Relaxed structures from a DFT study of an adlayer of atomic Al on Al-terminated RuAl(100)

They can include metastable forms and reference structures, such as a clean host or a free molecule. Learned potentials proposed many of the starting structures, and made any amorphous part.

A slab (Al64Ru36), relaxed in rev-vdW-DF2 with the first 48 atoms held:
100
Lattice="10.7907 0 0 -4.1503 9.9606 0 0 0 25" pbc="T T F"
Al 0 0 6
Al 4.15 0.83 6
Al 8.3 1.66 6
Al 1.66 2.49 6
Al 5.81 3.32 6
Al -0.83 4.15 6
Al 3.32 4.98 6
Al 7.471 5.81 6
Al 0.83 6.64 6
Al 4.98 7.471 6
Al -1.66 8.3 6
Al 2.49 9.131 6
Ru 2.075 0.415 7.496
Ru 6.225 1.245 7.496
Ru -0.415 2.075 7.496
Ru 3.735 2.905 7.496
Ru 7.886 3.735 7.496
Ru 1.245 4.565 7.496
Ru 5.395 5.395 7.496
Ru -1.245 6.225 7.496
Ru 2.905 7.056 7.496
Ru 7.055 7.886 7.496
Ru 0.415 8.716 7.496
Ru 4.565 9.546 7.496
Al 0 0 8.993
Al 4.15 0.83 8.993
Al 8.3 1.66 8.993
Al 1.66 2.49 8.993
Al 5.81 3.32 8.993
Al -0.83 4.15 8.993
Al 3.32 4.98 8.993
Al 7.471 5.81 8.993
Al 0.83 6.64 8.993
Al 4.98 7.471 8.993
Al -1.66 8.3 8.993
Al 2.49 9.131 8.993
Ru 2.075 0.415 10.489
Ru 6.225 1.245 10.489
Ru -0.415 2.075 10.489
Ru 3.735 2.905 10.489
Ru 7.886 3.735 10.489
Ru 1.245 4.565 10.489
Ru 5.395 5.395 10.489
Ru -1.245 6.225 10.489
Ru 2.905 7.056 10.489
Ru 7.055 7.886 10.489
Ru 0.415 8.716 10.489
Ru 4.565 9.546 10.489
Al 0 0.001 11.992
Al 4.123 0.848 11.955
Al 8.328 1.643 11.956
Al 1.66 2.49 11.992
Al 5.784 3.339 11.955
Al -0.803 4.132 11.956
Al 3.32 4.981 11.992
Al 7.443 5.828 11.955
Al 0.857 6.623 11.955
Al 4.98 7.47 11.992
Al -1.687 8.319 11.955
Al 2.517 9.112 11.955
Ru 6.225 1.245 13.433
Ru 7.885 3.736 13.434
Ru -1.245 6.226 13.433
Ru 0.415 8.716 13.434
Ru 2.069 0.419 13.566
Ru -0.409 2.071 13.57
Ru 3.729 2.909 13.566
Ru 1.251 4.561 13.565
Ru 5.389 5.399 13.568
Ru 2.911 7.051 13.567
Ru 7.049 7.89 13.563
Ru 4.572 9.541 13.567
Al 4.205 0.793 14.773
Al 8.243 1.697 14.772
Al 5.865 3.282 14.773
Al -0.885 4.189 14.772
Al 7.527 5.775 14.773
Al 0.774 6.677 14.772
Al -1.606 8.264 14.773
Al 2.434 9.168 14.772
Al 1.661 2.49 14.916
Al 3.319 4.98 14.917
Al 4.982 7.471 14.917
Al -4.148 9.959 14.916
Al -0.618 2.21 16.649
Al 2.281 0.278 16.658
Al 3.939 2.769 16.658
Al 1.041 4.701 16.658
Al 5.599 5.259 16.654
Al 2.701 7.191 16.654
Al 7.261 7.749 16.662
Al 4.362 9.681 16.654
Al 6.226 1.245 16.783
Al 7.886 3.735 16.779
Al -1.244 6.225 16.783
Al 0.416 8.715 16.778
Al -0.001 0.002 18.138
Al 1.658 2.49 18.137
Al 3.32 4.981 18.139
Al 4.979 7.47 18.139

A slab (Al64Ru36), relaxed in rev-vdW-DF2 with the first 48 atoms held:
100
Lattice="10.7907 0 0 -4.1503 9.9606 0 0 0 25" pbc="T T F"
Al 0 0 6
Al 4.15 0.83 6
Al 8.3 1.66 6
Al 1.66 2.49 6
Al 5.81 3.32 6
Al -0.83 4.15 6
Al 3.32 4.98 6
Al 7.471 5.81 6
Al 0.83 6.64 6
Al 4.98 7.471 6
Al -1.66 8.3 6
Al 2.49 9.131 6
Ru 2.075 0.415 7.496
Ru 6.225 1.245 7.496
Ru -0.415 2.075 7.496
Ru 3.735 2.905 7.496
Ru 7.886 3.735 7.496
Ru 1.245 4.565 7.496
Ru 5.395 5.395 7.496
Ru -1.245 6.225 7.496
Ru 2.905 7.056 7.496
Ru 7.055 7.886 7.496
Ru 0.415 8.716 7.496
Ru 4.565 9.546 7.496
Al 0 0 8.993
Al 4.15 0.83 8.993
Al 8.3 1.66 8.993
Al 1.66 2.49 8.993
Al 5.81 3.32 8.993
Al -0.83 4.15 8.993
Al 3.32 4.98 8.993
Al 7.471 5.81 8.993
Al 0.83 6.64 8.993
Al 4.98 7.471 8.993
Al -1.66 8.3 8.993
Al 2.49 9.131 8.993
Ru 2.075 0.415 10.489
Ru 6.225 1.245 10.489
Ru -0.415 2.075 10.489
Ru 3.735 2.905 10.489
Ru 7.886 3.735 10.489
Ru 1.245 4.565 10.489
Ru 5.395 5.395 10.489
Ru -1.245 6.225 10.489
Ru 2.905 7.056 10.489
Ru 7.055 7.886 10.489
Ru 0.415 8.716 10.489
Ru 4.565 9.546 10.489
Al 8.301 1.66 11.949
Al -0.83 4.15 11.949
Al 0.83 6.64 11.949
Al 2.49 9.131 11.949
Al 4.136 0.84 11.974
Al 1.675 2.481 11.975
Al 5.792 3.332 11.973
Al 3.338 4.968 11.973
Al 7.456 5.82 11.974
Al 4.995 7.461 11.974
Al -1.678 8.312 11.973
Al -4.132 9.949 11.973
Ru 6.245 1.251 13.49
Ru -0.434 2.07 13.491
Ru 7.888 3.716 13.49
Ru 1.243 4.585 13.491
Ru -1.226 6.231 13.49
Ru 2.886 7.05 13.49
Ru 0.418 8.696 13.49
Ru 4.563 9.566 13.49
Ru 2.071 0.41 13.576
Ru 3.739 2.911 13.577
Ru 5.392 5.39 13.576
Ru 7.059 7.891 13.576
Al 4.21 0.79 14.776
Al 1.601 2.53 14.776
Al -0.83 4.151 14.76
Al 7.53 5.771 14.777
Al 4.921 7.51 14.777
Al 2.49 9.131 14.76
Al 10.754 0.024 14.86
Al 8.3 1.66 14.865
Al 5.848 3.296 14.862
Al 3.283 5.005 14.862
Al 0.83 6.64 14.865
Al -1.623 8.276 14.86
Al 2.153 0.531 16.527
Al 3.655 2.785 16.531
Al 5.475 5.514 16.532
Al 6.978 7.769 16.529
Al 6.219 1.159 16.799
Al -0.408 2.159 16.798
Al 7.962 3.774 16.802
Al 1.168 4.527 16.8
Al -1.251 6.141 16.8
Al 2.911 7.141 16.8
Al 0.491 8.754 16.799
Al 4.49 9.507 16.801
Al 5.713 3.383 18.243
Al 3.416 4.917 18.242
Al -1.756 8.366 18.243
Al -4.053 9.898 18.243

A slab (Al64Ru36), relaxed in rev-vdW-DF2 with the first 48 atoms held:
100
Lattice="10.7907 0 0 -4.1503 9.9606 0 0 0 25" pbc="T T F"
Al 0 0 6
Al 4.15 0.83 6
Al 8.3 1.66 6
Al 1.66 2.49 6
Al 5.81 3.32 6
Al -0.83 4.15 6
Al 3.32 4.98 6
Al 7.471 5.81 6
Al 0.83 6.64 6
Al 4.98 7.471 6
Al -1.66 8.3 6
Al 2.49 9.131 6
Ru 2.075 0.415 7.496
Ru 6.225 1.245 7.496
Ru -0.415 2.075 7.496
Ru 3.735 2.905 7.496
Ru 7.886 3.735 7.496
Ru 1.245 4.565 7.496
Ru 5.395 5.395 7.496
Ru -1.245 6.225 7.496
Ru 2.905 7.056 7.496
Ru 7.055 7.886 7.496
Ru 0.415 8.716 7.496
Ru 4.565 9.546 7.496
Al 0 0 8.993
Al 4.15 0.83 8.993
Al 8.3 1.66 8.993
Al 1.66 2.49 8.993
Al 5.81 3.32 8.993
Al -0.83 4.15 8.993
Al 3.32 4.98 8.993
Al 7.471 5.81 8.993
Al 0.83 6.64 8.993
Al 4.98 7.471 8.993
Al -1.66 8.3 8.993
Al 2.49 9.131 8.993
Ru 2.075 0.415 10.489
Ru 6.225 1.245 10.489
Ru -0.415 2.075 10.489
Ru 3.735 2.905 10.489
Ru 7.886 3.735 10.489
Ru 1.245 4.565 10.489
Ru 5.395 5.395 10.489
Ru -1.245 6.225 10.489
Ru 2.905 7.056 10.489
Ru 7.055 7.886 10.489
Ru 0.415 8.716 10.489
Ru 4.565 9.546 10.489
Al 4.145 0.827 11.987
Al 8.284 1.675 11.954
Al 1.679 2.476 11.96
Al 5.802 3.322 11.985
Al -0.849 4.162 11.951
Al 3.341 4.963 11.965
Al 7.458 5.824 11.989
Al 0.814 6.652 11.951
Al 5.015 7.447 11.967
Al -1.664 8.308 11.989
Al 2.47 9.142 11.951
Al -4.122 9.947 11.962
Ru 2.918 7.06 13.435
Ru 4.562 9.541 13.427
Ru 6.231 1.233 13.545
Ru -0.423 2.095 13.462
Ru 3.739 2.895 13.542
Ru 7.872 3.744 13.521
Ru 1.229 4.561 13.465
Ru -1.249 6.223 13.522
Ru 2.079 0.419 13.567
Ru 5.399 5.386 13.595
Ru 7.049 7.886 13.613
Ru 0.441 8.722 13.562
Al 0.877 6.606 14.746
Al 10.713 0.07 14.759
Al 8.329 1.649 14.781
Al 1.628 2.532 14.799
Al -0.837 4.129 14.811
Al 3.26 5 14.778
Al 4.908 7.497 14.838
Al -1.612 8.293 14.836
Al 2.571 9.109 14.815
Al 4.158 0.839 14.912
Al 5.822 3.272 14.863
Al 7.498 5.793 14.894
Al 7.018 8.061 16.48
Al 1.89 0.499 16.572
Al 5.279 5.281 16.586
Al 0.591 8.613 16.594
Al -1.065 6.153 16.655
Al 6.359 1.205 16.793
Al -0.431 2.104 16.799
Al 3.649 3.036 16.757
Al 1.238 4.557 16.771
Al 2.842 6.985 16.774
Al 4.604 9.652 16.817
Al 7.887 3.678 16.851
Al 4.071 0.778 18.175
Al 7.444 6.019 18.224
Al -1.613 8.354 18.165
Al 5.034 7.409 18.276

A slab (Al64Ru36), relaxed in rev-vdW-DF2 with the first 48 atoms held:
100
Lattice="10.7907 0 0 -4.1503 9.9606 0 0 0 25" pbc="T T F"
Al 0 0 6
Al 4.15 0.83 6
Al 8.3 1.66 6
Al 1.66 2.49 6
Al 5.81 3.32 6
Al -0.83 4.15 6
Al 3.32 4.98 6
Al 7.471 5.81 6
Al 0.83 6.64 6
Al 4.98 7.471 6
Al -1.66 8.3 6
Al 2.49 9.131 6
Ru 2.075 0.415 7.496
Ru 6.225 1.245 7.496
Ru -0.415 2.075 7.496
Ru 3.735 2.905 7.496
Ru 7.886 3.735 7.496
Ru 1.245 4.565 7.496
Ru 5.395 5.395 7.496
Ru -1.245 6.225 7.496
Ru 2.905 7.056 7.496
Ru 7.055 7.886 7.496
Ru 0.415 8.716 7.496
Ru 4.565 9.546 7.496
Al 0 0 8.993
Al 4.15 0.83 8.993
Al 8.3 1.66 8.993
Al 1.66 2.49 8.993
Al 5.81 3.32 8.993
Al -0.83 4.15 8.993
Al 3.32 4.98 8.993
Al 7.471 5.81 8.993
Al 0.83 6.64 8.993
Al 4.98 7.471 8.993
Al -1.66 8.3 8.993
Al 2.49 9.131 8.993
Ru 2.075 0.415 10.489
Ru 6.225 1.245 10.489
Ru -0.415 2.075 10.489
Ru 3.735 2.905 10.489
Ru 7.886 3.735 10.489
Ru 1.245 4.565 10.489
Ru 5.395 5.395 10.489
Ru -1.245 6.225 10.489
Ru 2.905 7.056 10.489
Ru 7.055 7.886 10.489
Ru 0.415 8.716 10.489
Ru 4.565 9.546 10.489
Al 0 0 11.981
Al 4.141 0.836 11.963
Al 8.319 1.647 11.97
Al 1.66 2.49 11.975
Al 5.81 3.32 11.957
Al -0.821 4.144 11.963
Al 3.32 4.98 11.968
Al 7.462 5.817 11.963
Al 0.83 6.64 11.957
Al 4.981 7.471 11.975
Al -1.679 8.312 11.97
Al 2.5 9.125 11.963
Ru 6.243 1.248 13.491
Ru 3.757 2.915 13.517
Ru 7.89 3.718 13.489
Ru 1.246 4.589 13.517
Ru 5.394 5.372 13.516
Ru -1.249 6.243 13.491
Ru 2.884 7.045 13.516
Ru 0.397 8.713 13.489
Ru 2.074 0.415 13.551
Ru -0.414 2.075 13.551
Ru 7.055 7.886 13.552
Ru 4.566 9.545 13.553
Al 0.001 0.001 14.848
Al 4.186 0.828 14.774
Al 1.692 2.538 14.779
Al 5.835 3.305 14.842
Al -0.845 4.182 14.774
Al 7.485 5.777 14.774
Al 0.806 6.657 14.842
Al 4.947 7.421 14.779
Al 2.454 9.131 14.774
Al 8.293 1.666 14.876
Al 3.321 4.981 14.886
Al -1.651 8.296 14.876
Al 2.153 0.575 16.605
Al -0.297 2.209 16.604
Al 6.938 7.753 16.6
Al 4.487 9.386 16.6
Al 3.767 2.846 16.723
Al 1.178 4.572 16.723
Al 5.463 5.389 16.727
Al 2.873 7.115 16.726
Al 6.156 1.218 16.773
Al 7.883 3.81 16.775
Al -1.243 6.151 16.774
Al 0.485 8.742 16.776
Al 6.639 9.959 18.206
Al 8.403 1.59 18.253
Al 3.319 4.979 18.298
Al -1.764 8.369 18.253

A slab (Al65Ru36), relaxed in rev-vdW-DF2 with the first 48 atoms held:
101
Lattice="10.7907 0 0 -4.1503 9.9606 0 0 0 25" pbc="T T F"
Al 0 0 6
Al 4.15 0.83 6
Al 8.3 1.66 6
Al 1.66 2.49 6
Al 5.81 3.32 6
Al -0.83 4.15 6
Al 3.32 4.98 6
Al 7.471 5.81 6
Al 0.83 6.64 6
Al 4.98 7.471 6
Al -1.66 8.3 6
Al 2.49 9.131 6
Ru 2.075 0.415 7.496
Ru 6.225 1.245 7.496
Ru -0.415 2.075 7.496
Ru 3.735 2.905 7.496
Ru 7.886 3.735 7.496
Ru 1.245 4.565 7.496
Ru 5.395 5.395 7.496
Ru -1.245 6.225 7.496
Ru 2.905 7.056 7.496
Ru 7.055 7.886 7.496
Ru 0.415 8.716 7.496
Ru 4.565 9.546 7.496
Al 0 0 8.993
Al 4.15 0.83 8.993
Al 8.3 1.66 8.993
Al 1.66 2.49 8.993
Al 5.81 3.32 8.993
Al -0.83 4.15 8.993
Al 3.32 4.98 8.993
Al 7.471 5.81 8.993
Al 0.83 6.64 8.993
Al 4.98 7.471 8.993
Al -1.66 8.3 8.993
Al 2.49 9.131 8.993
Ru 2.075 0.415 10.489
Ru 6.225 1.245 10.489
Ru -0.415 2.075 10.489
Ru 3.735 2.905 10.489
Ru 7.886 3.735 10.489
Ru 1.245 4.565 10.489
Ru 5.395 5.395 10.489
Ru -1.245 6.225 10.489
Ru 2.905 7.056 10.489
Ru 7.055 7.886 10.489
Ru 0.415 8.716 10.489
Ru 4.565 9.546 10.489
Al 10.775 0.006 11.983
Al 4.135 0.838 11.961
Al 8.319 1.647 11.965
Al 1.66 2.49 11.978
Al 5.792 3.334 11.965
Al -0.815 4.142 11.962
Al 3.336 4.975 11.983
Al 7.455 5.819 11.958
Al 0.847 6.631 11.952
Al 4.98 7.471 11.982
Al -1.677 8.31 11.952
Al 2.505 9.121 11.958
Ru 2.051 0.415 13.523
Ru 6.227 1.252 13.46
Ru 7.883 3.728 13.461
Ru 1.27 4.566 13.523
Ru -1.228 6.239 13.473
Ru 2.908 7.042 13.524
Ru 7.052 7.899 13.524
Ru 0.398 8.701 13.474
Ru -0.42 2.08 13.565
Ru 3.74 2.9 13.565
Ru 5.399 5.378 13.589
Ru 4.562 9.563 13.588
Al 7.542 5.805 14.741
Al 2.419 9.136 14.741
Al 4.157 0.784 14.771
Al 8.26 1.716 14.838
Al 1.66 2.49 14.83
Al 5.851 3.263 14.838
Al -0.836 4.196 14.772
Al 0.817 6.637 14.81
Al 4.98 7.47 14.817
Al -1.647 8.304 14.81
Al 3.313 4.984 14.904
Al -4.144 9.956 14.904
Al 5.592 5.412 16.512
Al 4.369 9.528 16.512
Al -0.369 2.249 16.635
Al 3.689 2.73 16.636
Al 2.773 7.207 16.637
Al 7.188 7.733 16.638
Al 6.108 1.078 16.703
Al 8.002 3.9 16.701
Al 0.393 8.711 16.75
Al 2.139 0.412 16.813
Al 1.18 4.567 16.815
Al -1.224 6.23 16.752
Al 3.502 5.021 18.183
Al 4.981 7.47 18.224
Al 6.458 9.921 18.184
Al 8.311 1.671 18.28
Al 5.8 3.308 18.281

A slab (Al65Ru36), relaxed in rev-vdW-DF2 with the first 48 atoms held:
101
Lattice="10.7907 0 0 -4.1503 9.9606 0 0 0 25" pbc="T T F"
Al 0 0 6
Al 4.15 0.83 6
Al 8.3 1.66 6
Al 1.66 2.49 6
Al 5.81 3.32 6
Al -0.83 4.15 6
Al 3.32 4.98 6
Al 7.471 5.81 6
Al 0.83 6.64 6
Al 4.98 7.471 6
Al -1.66 8.3 6
Al 2.49 9.131 6
Ru 2.075 0.415 7.496
Ru 6.225 1.245 7.496
Ru -0.415 2.075 7.496
Ru 3.735 2.905 7.496
Ru 7.886 3.735 7.496
Ru 1.245 4.565 7.496
Ru 5.395 5.395 7.496
Ru -1.245 6.225 7.496
Ru 2.905 7.056 7.496
Ru 7.055 7.886 7.496
Ru 0.415 8.716 7.496
Ru 4.565 9.546 7.496
Al 0 0 8.993
Al 4.15 0.83 8.993
Al 8.3 1.66 8.993
Al 1.66 2.49 8.993
Al 5.81 3.32 8.993
Al -0.83 4.15 8.993
Al 3.32 4.98 8.993
Al 7.471 5.81 8.993
Al 0.83 6.64 8.993
Al 4.98 7.471 8.993
Al -1.66 8.3 8.993
Al 2.49 9.131 8.993
Ru 2.075 0.415 10.489
Ru 6.225 1.245 10.489
Ru -0.415 2.075 10.489
Ru 3.735 2.905 10.489
Ru 7.886 3.735 10.489
Ru 1.245 4.565 10.489
Ru 5.395 5.395 10.489
Ru -1.245 6.225 10.489
Ru 2.905 7.056 10.489
Ru 7.055 7.886 10.489
Ru 0.415 8.716 10.489
Ru 4.565 9.546 10.489
Al 10.783 0.005 11.97
Al 4.149 0.829 11.956
Al 8.314 1.651 11.969
Al 1.652 2.495 11.97
Al 5.81 3.32 11.95
Al -0.821 4.146 11.97
Al 3.306 4.99 11.969
Al 7.471 5.812 11.956
Al 0.837 6.635 11.97
Al 4.973 7.477 11.97
Al -1.66 8.3 11.961
Al 2.498 9.125 11.97
Ru 2.077 0.398 13.511
Ru 6.23 1.264 13.498
Ru 3.752 2.917 13.498
Ru 7.869 3.724 13.497
Ru 5.391 5.376 13.497
Ru -1.247 6.242 13.511
Ru 7.071 7.89 13.511
Ru 0.399 8.711 13.511
Ru -0.417 2.064 13.554
Ru 1.247 4.576 13.555
Ru 2.896 7.05 13.554
Ru 4.575 9.552 13.555
Al 4.159 0.843 14.763
Al 1.703 2.48 14.764
Al -0.873 4.16 14.764
Al 7.462 5.797 14.763
Al 0.807 6.657 14.85
Al 5.006 7.434 14.764
Al 2.464 9.166 14.764
Al -4.126 9.945 14.85
Al 8.281 1.674 14.867
Al 5.81 3.32 14.856
Al 3.34 4.967 14.868
Al -1.66 8.301 14.877
Al -0.325 2.18 16.568
Al 1.155 4.46 16.567
Al 2.968 7.179 16.568
Al 4.503 9.422 16.567
Al 2.156 0.549 16.695
Al -1.326 6.092 16.694
Al 6.963 7.76 16.694
Al 0.508 8.842 16.695
Al 6.152 1.228 16.761
Al 3.748 2.831 16.761
Al 7.874 3.809 16.762
Al 5.468 5.413 16.762
Al 8.394 1.598 18.239
Al 3.227 5.042 18.239
Al 10.757 0.022 18.264
Al 0.863 6.618 18.264
Al -1.66 8.3 18.345

A slab (Al65Ru36), relaxed in rev-vdW-DF2 with the first 48 atoms held:
101
Lattice="10.7907 0 0 -4.1503 9.9606 0 0 0 25" pbc="T T F"
Al 0 0 6
Al 4.15 0.83 6
Al 8.3 1.66 6
Al 1.66 2.49 6
Al 5.81 3.32 6
Al -0.83 4.15 6
Al 3.32 4.98 6
Al 7.471 5.81 6
Al 0.83 6.64 6
Al 4.98 7.471 6
Al -1.66 8.3 6
Al 2.49 9.131 6
Ru 2.075 0.415 7.496
Ru 6.225 1.245 7.496
Ru -0.415 2.075 7.496
Ru 3.735 2.905 7.496
Ru 7.886 3.735 7.496
Ru 1.245 4.565 7.496
Ru 5.395 5.395 7.496
Ru -1.245 6.225 7.496
Ru 2.905 7.056 7.496
Ru 7.055 7.886 7.496
Ru 0.415 8.716 7.496
Ru 4.565 9.546 7.496
Al 0 0 8.993
Al 4.15 0.83 8.993
Al 8.3 1.66 8.993
Al 1.66 2.49 8.993
Al 5.81 3.32 8.993
Al -0.83 4.15 8.993
Al 3.32 4.98 8.993
Al 7.471 5.81 8.993
Al 0.83 6.64 8.993
Al 4.98 7.471 8.993
Al -1.66 8.3 8.993
Al 2.49 9.131 8.993
Ru 2.075 0.415 10.489
Ru 6.225 1.245 10.489
Ru -0.415 2.075 10.489
Ru 3.735 2.905 10.489
Ru 7.886 3.735 10.489
Ru 1.245 4.565 10.489
Ru 5.395 5.395 10.489
Ru -1.245 6.225 10.489
Ru 2.905 7.056 10.489
Ru 7.055 7.886 10.489
Ru 0.415 8.716 10.489
Ru 4.565 9.546 10.489
Al 0.006 0.013 11.98
Al 4.123 0.831 11.962
Al 8.327 1.666 11.959
Al 1.657 2.477 11.974
Al 5.805 3.347 11.959
Al -0.832 4.136 11.961
Al 3.33 4.99 11.98
Al 7.458 5.803 11.961
Al 0.849 6.641 11.958
Al 4.969 7.463 11.974
Al -1.667 8.318 11.958
Al 2.501 9.106 11.962
Ru 6.238 1.263 13.396
Ru 3.748 2.904 13.54
Ru 1.265 4.579 13.505
Ru -1.238 6.236 13.461
Ru 7.061 7.909 13.505
Ru 0.406 8.702 13.489
Ru 4.56 9.557 13.539
Ru 2.092 0.4 13.591
Ru -0.441 2.064 13.552
Ru 7.876 3.721 13.562
Ru 5.395 5.368 13.552
Ru 2.885 7.065 13.591
Al -0.807 4.186 14.746
Al 7.495 5.846 14.745
Al 4.263 0.828 14.797
Al 1.645 2.506 14.755
Al 0.786 6.628 14.843
Al 5 7.464 14.755
Al -1.655 8.255 14.843
Al 2.445 9.234 14.798
Al 10.782 0 14.873
Al 8.224 1.625 14.893
Al 5.808 3.236 14.893
Al 3.323 4.973 14.873
Al 2.192 0.478 16.556
Al -0.386 2.201 16.626
Al 3.571 2.775 16.631
Al 7.977 3.873 16.555
Al 5.501 5.471 16.623
Al 2.919 7.188 16.557
Al 4.509 9.344 16.634
Al 1.175 4.431 16.67
Al -1.302 6.139 16.721
Al 6.959 7.77 16.669
Al 0.474 8.804 16.673
Al 8.077 1.557 17.97
Al 5.799 3.079 17.97
Al 0.029 0.056 18.222
Al 3.363 5.027 18.221
Al 0.881 6.615 18.334
Al -1.703 8.337 18.333

A slab (Al66Ru36), relaxed in rev-vdW-DF2 with the first 48 atoms held:
102
Lattice="10.7907 0 0 -4.1503 9.9606 0 0 0 25" pbc="T T F"
Al 0 0 6
Al 4.15 0.83 6
Al 8.3 1.66 6
Al 1.66 2.49 6
Al 5.81 3.32 6
Al -0.83 4.15 6
Al 3.32 4.98 6
Al 7.471 5.81 6
Al 0.83 6.64 6
Al 4.98 7.471 6
Al -1.66 8.3 6
Al 2.49 9.131 6
Ru 2.075 0.415 7.496
Ru 6.225 1.245 7.496
Ru -0.415 2.075 7.496
Ru 3.735 2.905 7.496
Ru 7.886 3.735 7.496
Ru 1.245 4.565 7.496
Ru 5.395 5.395 7.496
Ru -1.245 6.225 7.496
Ru 2.905 7.056 7.496
Ru 7.055 7.886 7.496
Ru 0.415 8.716 7.496
Ru 4.565 9.546 7.496
Al 0 0 8.993
Al 4.15 0.83 8.993
Al 8.3 1.66 8.993
Al 1.66 2.49 8.993
Al 5.81 3.32 8.993
Al -0.83 4.15 8.993
Al 3.32 4.98 8.993
Al 7.471 5.81 8.993
Al 0.83 6.64 8.993
Al 4.98 7.471 8.993
Al -1.66 8.3 8.993
Al 2.49 9.131 8.993
Ru 2.075 0.415 10.489
Ru 6.225 1.245 10.489
Ru -0.415 2.075 10.489
Ru 3.735 2.905 10.489
Ru 7.886 3.735 10.489
Ru 1.245 4.565 10.489
Ru 5.395 5.395 10.489
Ru -1.245 6.225 10.489
Ru 2.905 7.056 10.489
Ru 7.055 7.886 10.489
Ru 0.415 8.716 10.489
Ru 4.565 9.546 10.489
Al 0 0 11.963
Al 4.15 0.83 11.963
Al 8.3 1.66 11.964
Al 1.66 2.49 11.963
Al 5.81 3.32 11.964
Al -0.83 4.15 11.963
Al 3.32 4.98 11.963
Al 7.471 5.81 11.964
Al 0.83 6.64 11.963
Al 4.98 7.471 11.963
Al -1.66 8.301 11.963
Al 2.49 9.131 11.964
Ru 2.066 0.402 13.521
Ru 6.234 1.258 13.522
Ru -0.424 2.062 13.522
Ru 3.744 2.919 13.522
Ru 7.877 3.722 13.523
Ru 1.254 4.579 13.521
Ru 5.386 5.382 13.522
Ru -1.236 6.239 13.522
Ru 2.896 7.042 13.521
Ru 7.064 7.899 13.521
Ru 0.406 8.702 13.521
Ru 4.574 9.559 13.523
Al 4.15 0.829 14.753
Al 1.66 2.49 14.754
Al -0.829 4.151 14.753
Al 7.47 5.811 14.754
Al 4.98 7.47 14.753
Al 2.49 9.13 14.754
Al 0 0 14.864
Al 8.3 1.66 14.865
Al 5.811 3.32 14.865
Al 3.32 4.981 14.865
Al 0.831 6.64 14.865
Al -1.661 8.301 14.865
Al 2.156 0.536 16.643
Al 6.144 1.124 16.641
Al -0.335 2.196 16.642
Al 3.655 2.784 16.641
Al 7.967 3.856 16.641
Al 1.164 4.444 16.644
Al 5.476 5.516 16.642
Al -1.325 6.105 16.642
Al 2.986 7.176 16.646
Al 6.974 7.766 16.644
Al 0.495 8.836 16.643
Al 4.485 9.425 16.64
Al -0.001 0.001 18.273
Al 8.299 1.659 18.271
Al 5.811 3.319 18.271
Al 3.321 4.978 18.272
Al 0.829 6.639 18.273
Al -1.661 8.3 18.272

A slab (Al66Ru36), relaxed in rev-vdW-DF2 with the first 48 atoms held:
102
Lattice="10.7907 0 0 -4.1503 9.9606 0 0 0 25" pbc="T T F"
Al 0 0 6
Al 4.15 0.83 6
Al 8.3 1.66 6
Al 1.66 2.49 6
Al 5.81 3.32 6
Al -0.83 4.15 6
Al 3.32 4.98 6
Al 7.471 5.81 6
Al 0.83 6.64 6
Al 4.98 7.471 6
Al -1.66 8.3 6
Al 2.49 9.131 6
Ru 2.075 0.415 7.496
Ru 6.225 1.245 7.496
Ru -0.415 2.075 7.496
Ru 3.735 2.905 7.496
Ru 7.886 3.735 7.496
Ru 1.245 4.565 7.496
Ru 5.395 5.395 7.496
Ru -1.245 6.225 7.496
Ru 2.905 7.056 7.496
Ru 7.055 7.886 7.496
Ru 0.415 8.716 7.496
Ru 4.565 9.546 7.496
Al 0 0 8.993
Al 4.15 0.83 8.993
Al 8.3 1.66 8.993
Al 1.66 2.49 8.993
Al 5.81 3.32 8.993
Al -0.83 4.15 8.993
Al 3.32 4.98 8.993
Al 7.471 5.81 8.993
Al 0.83 6.64 8.993
Al 4.98 7.471 8.993
Al -1.66 8.3 8.993
Al 2.49 9.131 8.993
Ru 2.075 0.415 10.489
Ru 6.225 1.245 10.489
Ru -0.415 2.075 10.489
Ru 3.735 2.905 10.489
Ru 7.886 3.735 10.489
Ru 1.245 4.565 10.489
Ru 5.395 5.395 10.489
Ru -1.245 6.225 10.489
Ru 2.905 7.056 10.489
Ru 7.055 7.886 10.489
Ru 0.415 8.716 10.489
Ru 4.565 9.546 10.489
Al 0.036 0.054 11.977
Al 4.116 0.779 11.984
Al 8.335 1.711 11.984
Al 1.624 2.436 11.977
Al 5.848 3.375 11.977
Al -0.864 4.099 11.985
Al 3.354 5.032 11.984
Al 7.434 5.755 11.977
Al 0.866 6.695 11.977
Al 4.946 7.42 11.984
Al -1.626 8.351 11.984
Al 2.454 9.076 11.977
Ru 6.226 1.246 13.383
Ru 3.736 2.906 13.383
Ru 1.245 4.566 13.385
Ru -1.244 6.225 13.384
Ru 7.056 7.885 13.384
Ru 4.566 9.546 13.385
Ru 2.084 0.408 13.68
Ru -0.424 2.08 13.684
Ru 7.895 3.728 13.682
Ru 5.386 5.401 13.681
Ru 2.914 7.049 13.681
Ru 0.406 8.721 13.682
Al 1.744 2.613 14.819
Al 5.729 3.197 14.822
Al 7.552 5.932 14.819
Al 0.749 6.518 14.822
Al 2.572 9.253 14.818
Al 6.56 9.837 14.823
Al 4.243 0.97 14.895
Al 8.208 1.521 14.902
Al -0.737 4.288 14.9
Al 3.228 4.842 14.899
Al 5.072 7.608 14.896
Al -1.753 8.161 14.898
Al 2.042 0.44 16.394
Al -0.372 2.049 16.4
Al 7.847 3.764 16.398
Al 5.433 5.372 16.396
Al 2.868 7.083 16.399
Al 0.451 8.694 16.397
Al 1.948 2.895 17.709
Al 5.546 2.929 17.73
Al 0.563 6.249 17.727
Al 7.739 6.223 17.711
Al 2.764 9.551 17.703
Al 6.393 9.561 17.734
Al 4.105 0.763 18.125
Al 8.358 1.746 18.139
Al -0.875 4.083 18.121
Al 3.376 5.064 18.139
Al 4.936 7.404 18.121
Al -1.606 8.383 18.138
